Relaxed crystal structures

YInS3 (P21/m), relaxed in r2SCAN:
{"group": "P2_1/m", "cell": {"a": 6.769, "b": 4.073, "c": 10.386, "beta": 103.64}, "sites": [["Y", "2e", 0.0196, 0.25, 0.3335], ["In", "2e", 0.4768, 0.25, 0.8214], ["S", "2e", 0.2084, 0.25, 0.5935], ["S", "2e", 0.6844, 0.25, 0.1082], ["S", "2e", 0.8025, 0.25, 0.7656]]}

YInS3 (Pnma), relaxed in r2SCAN:
{"group": "Pnma", "cell": {"a": 7.949, "b": 3.774, "c": 14.046}, "sites": [["Y", "4c", 0.3431, 0.25, 0.8038], ["In", "4c", 0.193, 0.25, 0.0481], ["S", "4c", 0.3597, 0.25, 0.2056], ["S", "4c", 0.1574, 0.25, 0.4504], ["S", "4c", -0.0096, 0.25, 0.8825]]}

InAlGeS (I212121), relaxed in r2SCAN:
{"group": "I2_12_12_1", "cell": {"a": 5.601, "b": 5.876, "c": 12.031}, "sites": [["In", "4a", 0.7709, 0, 0.25], ["Al", "4b", 0.25, 0.9903, 0], ["Ge", "4c", 0, 0.25, 0.1103], ["S", "4c", 0, 0.25, 0.6078]]}

CdInPS (I212121), relaxed in r2SCAN:
{"group": "I2_12_12_1", "cell": {"a": 5.87, "b": 5.837, "c": 11.991}, "sites": [["In", "4a", 0.765, 0, 0.25], ["Cd", "4b", 0.25, 0.0099, 0], ["P", "4c", 0, 0.25, 0.1242], ["S", "4c", 0, 0.25, 0.6301]]}
